Relaxed structures from a DFT study of these cases, among others:
- tricarbonyl(1,3-cyclohexadiene)ruthenium adsorbed on a full inhibitor layer of butanal (bound by butanal → C4H7O* + ½ H2; 3.8 per nm²) on bare Ru(0001)
- the reaction Ru(chd)(CO)3 → Ru(chd)(CO)2* + CO* (Ru(chd)(CO)3 = tricarbonyl(1,3-cyclohexadiene)ruthenium) at a full inhibitor layer of butanal (bound by butanal → C4H7O* + ½ H2; 3.8 per nm²) on bare Ru(0001)
- the reaction Ru(chd)(CO)3 → C9H7O3Ru* + H* (by C-H scission; Ru(chd)(CO)3 = tricarbonyl(1,3-cyclohexadiene)ruthenium) at a full inhibitor layer of butanal (bound by butanal → C4H7O* + ½ H2; 3.8 per nm²) on bare Ru(0001)
- the reaction [C4H7O]* + Ru(chd)(CO)3 → [C4H7O]Ru(chd)(CO)2* + CO (Ru(chd)(CO)3 = tricarbonyl(1,3-cyclohexadiene)ruthenium) at a full inhibitor layer of butanal (bound by butanal → C4H7O* + ½ H2; 3.8 per nm²) on bare Ru(0001)
- tricarbonyl(1,3-cyclohexadiene)ruthenium adsorbed on a full inhibitor layer of butanal (bound by butanal → C4H7O* + ½ H2; 3.8 per nm²), less one molecule per cell, on bare Ru(0001)
- the reaction Ru(chd)(CO)3 → C9H7O3Ru* + H* (by C-H scission; Ru(chd)(CO)3 = tricarbonyl(1,3-cyclohexadiene)ruthenium) at a full inhibitor layer of butanal (bound by butanal → C4H7O* + ½ H2; 3.8 per nm²), less one molecule per cell, on bare Ru(0001)
- the reaction Ru(chd)(CO)3 → Ru(chd)(CO)2* + CO* (Ru(chd)(CO)3 = tricarbonyl(1,3-cyclohexadiene)ruthenium) at a full inhibitor layer of butanal (bound by butanal → C4H7O* + ½ H2; 3.8 per nm²), less one molecule per cell, on bare Ru(0001)
- the reaction Ru(chd)(CO)3 → Ru(chd)(CO)3* (between the inhibitors; Ru(chd)(CO)3 = tricarbonyl(1,3-cyclohexadiene)ruthenium) at a full inhibitor layer of butanal (bound by butanal → C4H7O* + ½ H2; 3.8 per nm²), less one molecule per cell, on bare Ru(0001)

They can include metastable forms and reference structures, such as a clean host or a free molecule. Learned potentials proposed many of the starting structures, and made any amorphous part.

A slab (C33H50O9Ru101), relaxed in r2SCAN+rVV10 with the first 50 atoms held:
193
Lattice="13.485 0 0 -6.7425 11.6784 0 0 0 30" pbc="T T F"
Ru 0 1.557 6
Ru 2.697 1.557 6
Ru 5.394 1.557 6
Ru 8.091 1.557 6
Ru 10.788 1.557 6
Ru -1.349 3.893 6
Ru 1.348 3.893 6
Ru 4.045 3.893 6
Ru 6.742 3.893 6
Ru 9.439 3.893 6
Ru -2.697 6.229 6
Ru 0 6.229 6
Ru 2.697 6.229 6
Ru 5.394 6.229 6
Ru 8.091 6.229 6
Ru -4.046 8.564 6
Ru -1.349 8.564 6
Ru 1.348 8.564 6
Ru 4.045 8.564 6
Ru 6.742 8.564 6
Ru -5.394 10.9 6
Ru -2.697 10.9 6
Ru 0 10.9 6
Ru 2.697 10.9 6
Ru 5.394 10.9 6
Ru 1.348 0.779 8.126
Ru 4.045 0.779 8.126
Ru 6.742 0.779 8.126
Ru 9.439 0.779 8.126
Ru 12.136 0.779 8.126
Ru 0 3.114 8.126
Ru 2.697 3.114 8.126
Ru 5.394 3.114 8.126
Ru 8.091 3.114 8.126
Ru 10.788 3.114 8.126
Ru -1.349 5.45 8.126
Ru 1.348 5.45 8.126
Ru 4.045 5.45 8.126
Ru 6.742 5.45 8.126
Ru 9.439 5.45 8.126
Ru -2.697 7.786 8.126
Ru 0 7.786 8.126
Ru 2.697 7.786 8.126
Ru 5.394 7.786 8.126
Ru 8.091 7.786 8.126
Ru -4.046 10.121 8.126
Ru -1.349 10.121 8.126
Ru 1.348 10.121 8.126
Ru 4.045 10.121 8.126
Ru 6.742 10.121 8.126
Ru 2.689 1.562 10.237
Ru 5.397 1.551 10.242
Ru 10.786 1.565 10.228
Ru 5.392 6.214 10.239
Ru 8.071 6.23 10.234
Ru -1.349 8.559 10.232
Ru 1.348 8.56 10.249
Ru 4.04 8.564 10.239
Ru 6.752 8.553 10.243
Ru -2.689 10.886 10.233
Ru -0.01 10.907 10.24
Ru 5.395 10.896 10.236
Ru -0.003 1.565 10.273
Ru 8.086 1.551 10.259
Ru -1.35 3.882 10.268
Ru 1.356 3.887 10.272
Ru 4.042 3.878 10.268
Ru 6.712 3.894 10.287
Ru 9.443 3.876 10.255
Ru -2.697 6.238 10.254
Ru 0.007 6.217 10.253
Ru 2.691 6.233 10.256
Ru -4.051 8.552 10.271
Ru -5.407 10.9 10.256
Ru 2.684 10.906 10.253
Ru 4.006 0.729 12.314
Ru 1.355 0.768 12.292
Ru 6.744 0.773 12.277
Ru 12.136 0.784 12.27
Ru 2.725 3.109 12.327
Ru 5.346 3.079 12.347
Ru 8.054 3.093 12.282
Ru 10.758 3.092 12.338
Ru -1.37 5.435 12.276
Ru 4.048 5.436 12.282
Ru 9.444 5.448 12.275
Ru 1.347 5.452 12.323
Ru 0.029 7.773 12.297
Ru 2.714 7.809 12.311
Ru 8.097 7.761 12.331
Ru -4.067 10.108 12.282
Ru -1.302 10.117 12.305
Ru 1.351 10.133 12.269
Ru 4.095 10.146 12.257
Ru 6.67 10.134 12.315
Ru 9.398 0.737 12.374
Ru -0.002 3.1 12.387
Ru 6.729 5.4 12.375
Ru -2.656 7.753 12.361
Ru 5.33 7.755 12.354
H 9.155 5.616 14.132
C 8.097 6.11 14.148
C -1.228 8.477 14.15
H 3.192 8.462 14.126
H -4.212 9.802 14.127
O 5.287 9.992 14.065
C 2.902 0.386 14.211
C 4.138 7.835 14.239
H -0.177 7.945 14.167
H 1.984 1.003 14.32
C 10.341 1.378 14.324
O 10.476 2.703 14.322
H 8.21 3.346 14.275
O 1.181 5.288 14.345
O -1.183 9.773 14.34
C 4.108 1.164 14.417
C 1.116 3.976 14.398
H -1.069 5.848 14.43
O 8.083 7.399 14.368
C 5.298 8.666 14.353
H 11.264 0.787 14.503
O 4.108 2.506 14.531
C 7.079 5.184 14.529
C -2.292 7.604 14.541
C 9.114 0.698 14.572
C -0.076 3.239 14.62
H 2.077 3.452 14.573
H 8.273 1.342 14.824
H -0.963 3.834 14.804
H 3.618 5.782 14.802
C -3.983 10.685 14.819
H 4.959 0.636 14.855
H -0.309 1.09 14.897
C 7.51 3.824 15.007
H 6.121 8.338 14.988
H 1.477 10.471 15.012
H 3.243 10.48 15.032
H 6.636 3.175 15.107
H -2.69 5.543 15.068
H 6.255 5.618 15.082
C -1.87 6.261 15.079
H -3.128 8.07 15.059
H -3.023 10.379 15.235
C 3.941 6.733 15.253
C 2.36 11.059 15.307
H -6.084 10.763 15.35
C -0.019 1.98 15.467
H 1.019 1.806 15.772
H 4.888 6.55 15.757
H 1.933 7.314 15.814
C -5.119 10.589 15.831
H 9.263 4.397 16.15
C 8.324 3.863 16.302
C 2.91 7.18 16.286
H -5.141 9.595 16.282
H 11.565 2.291 16.469
C -1.284 6.346 16.488
H -0.408 6.998 16.509
H 6.367 1.138 16.642
H 8.574 2.853 16.635
H -4.99 11.334 16.619
C -0.881 2.079 16.724
H 3.218 8.129 16.733
H -0.974 5.362 16.842
C 2.351 11.27 16.823
H -2.537 11.579 16.801
Ru 4.007 2.846 16.942
H 9.997 0.12 17.139
H 8.232 0.181 17.14
C 2.376 3.757 17.087
H 7.764 4.367 17.088
H 2.8 6.445 17.082
C 5.024 4.382 17.206
H -2.028 6.747 17.182
H 12.639 1.139 17.281
C 5.673 1.433 17.427
H -0.526 2.876 17.378
O 1.429 4.323 17.433
H 2.311 10.314 17.35
C 4.436 0.718 17.473
O 5.608 5.257 17.693
C 3.453 1.242 18.33
H 2.457 0.821 18.401
H 7.092 2.588 18.55
C 6.304 1.858 18.741
C 3.877 2.439 19.024
H 6.79 0.992 19.207
H 3.106 2.97 19.577
C 5.241 2.447 19.684
H 5.497 3.473 19.957
H 5.19 1.881 20.621
O 12.665 0.505 22.21
C 5.615 11.111 22.359

A slab (C32H50O8Ru101), relaxed in r2SCAN+rVV10 with the first 50 atoms held:
191
Lattice="13.485 0 0 -6.7425 11.6784 0 0 0 30" pbc="T T F"
Ru 0 1.557 6
Ru 2.697 1.557 6
Ru 5.394 1.557 6
Ru 8.091 1.557 6
Ru 10.788 1.557 6
Ru -1.349 3.893 6
Ru 1.348 3.893 6
Ru 4.045 3.893 6
Ru 6.742 3.893 6
Ru 9.439 3.893 6
Ru -2.697 6.229 6
Ru 0 6.229 6
Ru 2.697 6.229 6
Ru 5.394 6.229 6
Ru 8.091 6.229 6
Ru -4.046 8.564 6
Ru -1.349 8.564 6
Ru 1.348 8.564 6
Ru 4.045 8.564 6
Ru 6.742 8.564 6
Ru -5.394 10.9 6
Ru -2.697 10.9 6
Ru 0 10.9 6
Ru 2.697 10.9 6
Ru 5.394 10.9 6
Ru 1.348 0.779 8.126
Ru 4.045 0.779 8.126
Ru 6.742 0.779 8.126
Ru 9.439 0.779 8.126
Ru 12.136 0.779 8.126
Ru 0 3.114 8.126
Ru 2.697 3.114 8.126
Ru 5.394 3.114 8.126
Ru 8.091 3.114 8.126
Ru 10.788 3.114 8.126
Ru -1.349 5.45 8.126
Ru 1.348 5.45 8.126
Ru 4.045 5.45 8.126
Ru 6.742 5.45 8.126
Ru 9.439 5.45 8.126
Ru -2.697 7.786 8.126
Ru 0 7.786 8.126
Ru 2.697 7.786 8.126
Ru 5.394 7.786 8.126
Ru 8.091 7.786 8.126
Ru -4.046 10.121 8.126
Ru -1.349 10.121 8.126
Ru 1.348 10.121 8.126
Ru 4.045 10.121 8.126
Ru 6.742 10.121 8.126
Ru 2.689 1.562 10.237
Ru 5.396 1.551 10.242
Ru 10.786 1.564 10.228
Ru 5.392 6.214 10.239
Ru 8.071 6.23 10.234
Ru -1.349 8.559 10.232
Ru 1.347 8.56 10.25
Ru 4.04 8.564 10.239
Ru 6.752 8.553 10.243
Ru -2.689 10.886 10.233
Ru -0.01 10.907 10.241
Ru 5.395 10.896 10.235
Ru -0.003 1.566 10.273
Ru 8.086 1.552 10.259
Ru -1.349 3.882 10.268
Ru 1.355 3.887 10.272
Ru 4.042 3.878 10.267
Ru 6.712 3.893 10.287
Ru 9.443 3.876 10.255
Ru -2.696 6.238 10.254
Ru 0.007 6.217 10.254
Ru 2.691 6.233 10.257
Ru -4.051 8.551 10.271
Ru -5.407 10.9 10.256
Ru 2.684 10.906 10.252
Ru 4.005 0.73 12.314
Ru 1.356 0.768 12.292
Ru 6.744 0.773 12.277
Ru 12.136 0.783 12.27
Ru 2.727 3.109 12.327
Ru 5.345 3.08 12.347
Ru 8.054 3.093 12.283
Ru 10.758 3.092 12.339
Ru -1.371 5.435 12.277
Ru 4.048 5.437 12.282
Ru 9.445 5.449 12.275
Ru 1.347 5.451 12.323
Ru 0.028 7.773 12.297
Ru 2.714 7.808 12.311
Ru 8.097 7.762 12.332
Ru -4.067 10.108 12.28
Ru -1.303 10.118 12.305
Ru 1.351 10.133 12.269
Ru 4.095 10.147 12.257
Ru 6.671 10.134 12.315
Ru 9.398 0.737 12.374
Ru -0.002 3.1 12.389
Ru 6.729 5.4 12.374
Ru -2.655 7.754 12.361
Ru 5.33 7.755 12.354
H 9.156 5.619 14.132
C 8.098 6.112 14.148
H 3.19 8.464 14.126
H -4.206 9.817 14.132
O 5.286 9.995 14.064
C 2.903 0.398 14.215
C 4.138 7.838 14.239
H -0.179 7.951 14.169
C -1.229 8.484 14.152
H 1.984 1.015 14.32
C 10.337 1.378 14.325
O 10.474 2.702 14.323
H 8.213 3.348 14.275
O 1.174 5.292 14.345
O -1.183 9.779 14.34
C 4.108 1.177 14.413
C 1.108 3.98 14.403
H -1.071 5.856 14.443
O 8.083 7.401 14.368
C 5.297 8.669 14.352
H 11.26 0.786 14.506
O 4.107 2.522 14.516
C 7.08 5.185 14.528
C -2.295 7.612 14.541
C 9.11 0.698 14.57
C -0.085 3.243 14.623
H 2.067 3.456 14.58
H 8.269 1.341 14.822
H -0.973 3.837 14.804
H 3.619 5.785 14.803
C -3.98 10.698 14.825
H 4.96 0.655 14.856
H -0.317 1.094 14.903
C 7.512 3.826 15.006
H 6.121 8.341 14.987
H 1.479 10.464 14.997
H 3.245 10.485 15.037
H 6.637 3.177 15.105
H -2.695 5.553 15.074
H 6.257 5.619 15.081
C -1.875 6.271 15.087
H -3.132 8.08 15.055
H -3.02 10.393 15.242
C 3.945 6.736 15.253
C 2.355 11.057 15.303
H -6.082 10.768 15.353
C -0.027 1.984 15.472
H 4.896 6.554 15.748
H 1.012 1.811 15.776
H 1.942 7.313 15.834
C -5.117 10.599 15.836
H 9.265 4.396 16.15
C 8.324 3.865 16.302
C 2.924 7.182 16.295
H -5.135 9.605 16.288
H 11.556 2.29 16.475
C -1.298 6.363 16.499
H -0.42 7.011 16.522
H 6.361 1.162 16.647
H 8.57 2.856 16.639
H -4.994 11.345 16.624
C -0.888 2.085 16.73
H 3.235 8.132 16.738
C 2.327 11.265 16.819
H -2.544 11.604 16.799
Ru 4.001 2.869 16.938
H -0.994 5.38 16.861
H 9.963 0.125 17.146
H 8.197 0.166 17.127
C 2.367 3.776 17.081
H 7.764 4.373 17.087
H 2.825 6.449 17.093
C 5.019 4.405 17.198
H -2.045 6.771 17.186
H 12.636 1.148 17.292
H 2.292 10.308 17.344
C 5.664 1.457 17.43
H -0.536 2.886 17.379
O 1.416 4.336 17.427
C 4.427 0.742 17.471
O 5.606 5.28 17.683
C 3.441 1.267 18.325
H 2.444 0.848 18.391
H 7.08 2.609 18.559
C 6.291 1.881 18.747
C 3.864 2.465 19.02
H 6.773 1.013 19.214
H 3.092 2.998 19.569
C 5.225 2.471 19.685
H 5.481 3.496 19.959
H 5.169 1.904 20.622

A slab (C29H43O8Ru101), relaxed in r2SCAN+rVV10 with the first 50 atoms held:
181
Lattice="13.485 0 0 -6.7425 11.6784 0 0 0 27.5" pbc="T T F"
Ru 0 1.557 6
Ru 2.697 1.557 6
Ru 5.394 1.557 6
Ru 8.091 1.557 6
Ru 10.788 1.557 6
Ru -1.349 3.893 6
Ru 1.348 3.893 6
Ru 4.045 3.893 6
Ru 6.742 3.893 6
Ru 9.439 3.893 6
Ru -2.697 6.229 6
Ru 0 6.229 6
Ru 2.697 6.229 6
Ru 5.394 6.229 6
Ru 8.091 6.229 6
Ru -4.046 8.564 6
Ru -1.349 8.564 6
Ru 1.348 8.564 6
Ru 4.045 8.564 6
Ru 6.742 8.564 6
Ru -5.394 10.9 6
Ru -2.697 10.9 6
Ru 0 10.9 6
Ru 2.697 10.9 6
Ru 5.394 10.9 6
Ru 1.348 0.779 8.126
Ru 4.045 0.779 8.126
Ru 6.742 0.779 8.126
Ru 9.439 0.779 8.126
Ru 12.136 0.779 8.126
Ru 0 3.114 8.126
Ru 2.697 3.114 8.126
Ru 5.394 3.114 8.126
Ru 8.091 3.114 8.126
Ru 10.788 3.114 8.126
Ru -1.349 5.45 8.126
Ru 1.348 5.45 8.126
Ru 4.045 5.45 8.126
Ru 6.742 5.45 8.126
Ru 9.439 5.45 8.126
Ru -2.697 7.786 8.126
Ru 0 7.786 8.126
Ru 2.697 7.786 8.126
Ru 5.394 7.786 8.126
Ru 8.091 7.786 8.126
Ru -4.046 10.121 8.126
Ru -1.349 10.121 8.126
Ru 1.348 10.121 8.126
Ru 4.045 10.121 8.126
Ru 6.742 10.121 8.126
Ru 5.396 1.564 10.247
Ru 8.096 1.564 10.246
Ru 10.801 1.551 10.23
Ru 1.35 3.891 10.239
Ru 9.442 3.879 10.249
Ru 0.003 6.218 10.245
Ru -1.354 8.561 10.23
Ru 6.74 8.56 10.235
Ru -5.399 10.901 10.247
Ru -0.003 10.903 10.246
Ru 2.703 10.888 10.241
Ru -0.003 1.56 10.255
Ru 2.701 1.555 10.253
Ru -1.35 3.884 10.258
Ru 4.049 3.88 10.265
Ru 6.73 3.888 10.28
Ru -2.703 6.241 10.255
Ru 2.694 6.228 10.262
Ru 5.384 6.24 10.258
Ru 8.084 6.229 10.255
Ru -4.044 8.563 10.26
Ru 1.353 8.555 10.258
Ru 4.052 8.557 10.267
Ru -2.699 10.902 10.256
Ru 5.378 10.893 10.254
Ru 1.347 0.761 12.268
Ru 6.765 0.771 12.269
Ru 12.137 0.76 12.28
Ru 2.673 3.102 12.287
Ru 8.149 3.149 12.311
Ru 10.727 3.114 12.317
Ru -1.377 5.44 12.265
Ru 1.322 5.432 12.315
Ru 4.056 5.434 12.293
Ru 6.729 5.434 12.294
Ru 9.43 5.474 12.275
Ru -0.01 7.761 12.292
Ru 2.685 7.787 12.329
Ru 8.095 7.775 12.312
Ru -4.049 10.133 12.275
Ru -1.317 10.107 12.294
Ru 1.371 10.117 12.265
Ru 4.039 10.127 12.287
Ru 6.744 10.138 12.324
Ru 9.405 0.722 12.394
Ru 4.012 0.757 12.403
Ru -0.023 3.081 12.374
Ru 5.39 3.081 12.357
Ru -2.7 7.772 12.399
Ru 5.401 7.762 12.387
O 9.553 2.965 14.106
H -0.37 7.794 14.231
H 7.792 7.948 14.214
C -1.331 8.431 14.171
C 6.746 8.46 14.181
O 5.399 2.562 14.34
C 0.974 3.849 14.332
O 1.007 5.172 14.339
O -1.17 9.735 14.308
C 8.532 0.789 14.424
C 4.963 1.298 14.4
C 9.668 1.641 14.378
O 6.746 9.761 14.354
H 7.591 1.358 14.456
H 1.959 3.354 14.492
H 4.003 5.39 14.515
H 9.23 5.501 14.534
H 6.611 5.641 14.452
C 3.593 0.97 14.574
C -0.195 3.065 14.558
C 5.663 7.609 14.565
C -2.52 7.747 14.585
O 2.415 7.736 14.615
H 5.694 0.528 14.686
H 2.976 1.85 14.749
H -1.721 5.755 14.725
H 12.658 1.009 14.785
H -1.079 3.637 14.843
H 10.573 1.356 14.918
H 1.148 10.467 14.924
H 0.88 1.259 14.991
H -3.258 8.416 15.029
H -4.578 11.1 15.018
C 5.933 6.23 15.118
H 4.859 8.146 15.068
C -0.094 1.71 15.217
H -2.887 10.619 15.16
C -2.414 6.414 15.277
H 2.822 10.831 15.344
C 1.809 11.252 15.322
C 4.672 5.443 15.401
C -3.586 11.433 15.353
C 9.737 5.73 15.489
H 4.889 4.416 15.69
C 2.026 7.549 15.686
H 9.84 4.78 16.014
H 9.057 6.379 16.049
H 6.513 6.312 16.05
H 4.087 5.942 16.178
H -1.942 6.576 16.256
H -0.094 5.211 16.433
H 7.07 0.354 16.703
C -0.308 1.781 16.728
C 1.345 11.633 16.729
H 2.295 4.655 16.813
C 3.117 0.05 16.854
H 12.189 2.192 16.955
H 2.45 0.886 17.077
H 4.114 0.308 17.22
H 8.739 0.723 17.153
H -0.239 0.79 17.181
H 0.435 2.431 17.197
C 0.323 5.453 17.403
H 1.349 10.774 17.399
H -3.976 10.858 17.414
Ru 1.534 7.338 17.515
C 1.706 5.149 17.578
C -0.049 8.416 17.562
O -1.035 8.998 17.598
C 2.857 8.616 18.025
H -1.547 5.889 18.349
O 3.647 9.37 18.374
C -0.616 5.368 18.585
H -0.888 4.316 18.738
C 2.303 5.693 18.742
H 3.368 5.605 18.924
C 1.418 6.473 19.561
C 0.027 5.952 19.851
H -0.583 6.762 20.255
H 1.882 7.031 20.369
H 0.087 5.19 20.639

A slab (C29H43O8Ru101), relaxed in r2SCAN+rVV10 with the first 50 atoms held:
181
Lattice="13.485 0 0 -6.7425 11.6784 0 0 0 27.5" pbc="T T F"
Ru 0 1.557 6
Ru 2.697 1.557 6
Ru 5.394 1.557 6
Ru 8.091 1.557 6
Ru 10.788 1.557 6
Ru -1.349 3.893 6
Ru 1.348 3.893 6
Ru 4.045 3.893 6
Ru 6.742 3.893 6
Ru 9.439 3.893 6
Ru -2.697 6.229 6
Ru 0 6.229 6
Ru 2.697 6.229 6
Ru 5.394 6.229 6
Ru 8.091 6.229 6
Ru -4.046 8.564 6
Ru -1.349 8.564 6
Ru 1.348 8.564 6
Ru 4.045 8.564 6
Ru 6.742 8.564 6
Ru -5.394 10.9 6
Ru -2.697 10.9 6
Ru 0 10.9 6
Ru 2.697 10.9 6
Ru 5.394 10.9 6
Ru 1.348 0.779 8.126
Ru 4.045 0.779 8.126
Ru 6.742 0.779 8.126
Ru 9.439 0.779 8.126
Ru 12.136 0.779 8.126
Ru 0 3.114 8.126
Ru 2.697 3.114 8.126
Ru 5.394 3.114 8.126
Ru 8.091 3.114 8.126
Ru 10.788 3.114 8.126
Ru -1.349 5.45 8.126
Ru 1.348 5.45 8.126
Ru 4.045 5.45 8.126
Ru 6.742 5.45 8.126
Ru 9.439 5.45 8.126
Ru -2.697 7.786 8.126
Ru 0 7.786 8.126
Ru 2.697 7.786 8.126
Ru 5.394 7.786 8.126
Ru 8.091 7.786 8.126
Ru -4.046 10.121 8.126
Ru -1.349 10.121 8.126
Ru 1.348 10.121 8.126
Ru 4.045 10.121 8.126
Ru 6.742 10.121 8.126
Ru 10.798 1.549 10.237
Ru 2.688 1.565 10.238
Ru 5.405 1.554 10.249
Ru 8.086 1.564 10.245
Ru 1.349 3.886 10.248
Ru 0.001 6.219 10.24
Ru 2.695 6.231 10.248
Ru -1.349 8.566 10.231
Ru 4.047 8.556 10.246
Ru 6.744 8.561 10.235
Ru -2.686 10.882 10.236
Ru 2.705 10.888 10.238
Ru 5.381 10.898 10.248
Ru -0.006 1.549 10.253
Ru -1.353 3.88 10.277
Ru 4.043 3.882 10.251
Ru 6.727 3.886 10.279
Ru 9.43 3.882 10.26
Ru -2.698 6.231 10.268
Ru 5.397 6.237 10.256
Ru 8.082 6.227 10.26
Ru -4.046 8.555 10.269
Ru 1.356 8.551 10.259
Ru -5.399 10.901 10.253
Ru -0.014 10.909 10.251
Ru 3.997 0.743 12.341
Ru 1.361 0.784 12.296
Ru 6.769 0.79 12.31
Ru 12.131 0.751 12.285
Ru 2.762 3.131 12.295
Ru 5.333 3.126 12.335
Ru 10.724 3.114 12.318
Ru 8.128 3.152 12.328
Ru -1.289 5.441 12.296
Ru 6.751 5.431 12.292
Ru 1.303 5.469 12.315
Ru 4.043 5.476 12.282
Ru 9.42 5.473 12.283
Ru 0.019 7.777 12.287
Ru 2.684 7.793 12.289
Ru 8.083 7.759 12.316
Ru -4.048 10.113 12.276
Ru -1.327 10.099 12.328
Ru 1.374 10.096 12.279
Ru 4.027 10.111 12.282
Ru 6.729 10.131 12.308
Ru 9.41 0.731 12.363
Ru -0.07 3.06 12.404
Ru -2.703 7.762 12.38
Ru 5.384 7.768 12.381
O 3.88 2.867 14.133
O 0.091 5.317 14.093
C 2.851 0.657 14.242
H 1.865 1.207 14.222
O 9.247 2.896 14.155
C 6.618 8.549 14.236
C 8.287 0.641 14.253
H 7.275 1.149 14.263
H 4.137 5.209 14.337
H 7.629 8.014 14.305
C -1.492 8.361 14.274
O -1.316 9.674 14.329
O 6.643 9.858 14.338
C 3.967 1.542 14.375
C 9.363 1.577 14.397
C 0.267 4.002 14.388
H -0.56 7.733 14.384
C -0.813 3.103 14.521
H -4.381 10.235 14.454
H 1.187 10.174 14.498
H -1.805 3.565 14.558
C -2.742 7.733 14.57
C 5.484 7.755 14.582
H 9.882 5.755 14.743
H 1.229 3.761 14.844
H 6.502 5.865 14.814
H -3.498 8.444 14.894
H 12.352 1.006 14.993
H 4.803 1.235 15.006
H 10.204 1.29 15.029
H 4.659 8.35 14.974
C -3.917 11.059 15.043
C 1.584 11.044 15.066
H -1.907 5.858 15.193
H -2.892 10.744 15.238
C 4.425 5.597 15.336
C -2.858 6.392 15.255
C 5.68 6.436 15.283
H 2.627 10.798 15.29
C -0.657 1.902 15.42
H 0.403 1.654 15.504
H 3.575 6.169 15.711
H 4.557 4.7 15.942
H 1.111 6.176 16.122
H -5.781 11.309 16.129
H -0.291 11.348 16.099
H 6.009 6.634 16.314
C -4.721 11.17 16.335
C 0.756 11.159 16.342
C -3.295 6.551 16.71
C -1.22 2.187 16.812
H 11.201 2.436 16.765
H 9.212 7.037 16.77
H 2.383 0.33 16.937
H 0.802 10.235 16.92
H -4.615 10.257 16.927
H 7.87 0.297 16.966
H 2.358 4.141 17.005
H 10.111 5.58 17.204
C 1.019 5.86 17.155
H -0.702 3.039 17.26
H -2.583 7.165 17.266
O 3.342 9.08 17.257
H 12.385 1.325 17.471
C 1.704 4.722 17.646
H -0.083 7.572 17.831
C 3.014 8.116 17.787
C 0.314 6.612 18.15
Ru 2.482 6.503 18.665
H -1.458 5.579 18.753
C 4.286 5.887 18.801
O 5.357 5.487 18.891
C 1.591 4.502 19.059
C -0.504 5.884 19.197
H 2.237 3.737 19.477
H -0.341 3.747 19.585
C 0.249 4.659 19.739
H -0.75 6.574 20.006
C 2.254 7.173 20.438
H 0.402 4.745 20.816
O 2.047 7.538 21.504
